Relaxed crystal structures

BaLa3Te4 (Cmmm), relaxed in PBEsol:
{"group": "Cmmm", "cell": {"a": 9.236, "b": 13.005, "c": 4.577}, "sites": [["Ba", "2a", 0, 0, 0], ["La", "2b", 0.5, 0, 0], ["La", "4f", 0.25, 0.25, 0.5], ["Te", "4h", 0.2614, 0, 0.5], ["Te", "4i", 0, 0.2553, 0]]}

Cu2HgSiTe4 (I-4), relaxed in r2SCAN+rVV10:
{"group": "I-4", "cell": {"a": 6.048, "c": 12.086}, "sites": [["Cu", "2a", 0, 0, 0], ["Si", "2b", 0, 0, 0.5], ["Cu", "2c", 0, 0.5, 0.25], ["Hg", "2d", 0, 0.5, 0.75], ["Te", "8g", 0.2293, 0.2663, 0.3821]]}

BaLa2Te3 (P-3m1), relaxed in r2SCAN+rVV10:
{"group": "P-3m1", "cell": {"a": 4.669, "c": 11.56}, "sites": [["Ba", "1a", 0, 0, 0], ["La", "2d", "1/3", "2/3", 0.3479], ["Te", "1b", 0, 0, 0.5], ["Te", "2d", "1/3", "2/3", 0.8153]]}

BaLa3Te4 (R-3m), relaxed in r2SCAN+rVV10:
{"group": "R-3m", "cell": {"a": 4.638, "c": 45.935}, "sites": [["Ba", "3a", 0, 0, 0], ["La", "3b", 0, 0, 0.5], ["La", "6c", 0, 0, 0.2456], ["Te", "6c", 0, 0, 0.1269], ["Te", "6c", 0, 0, 0.3802]]}
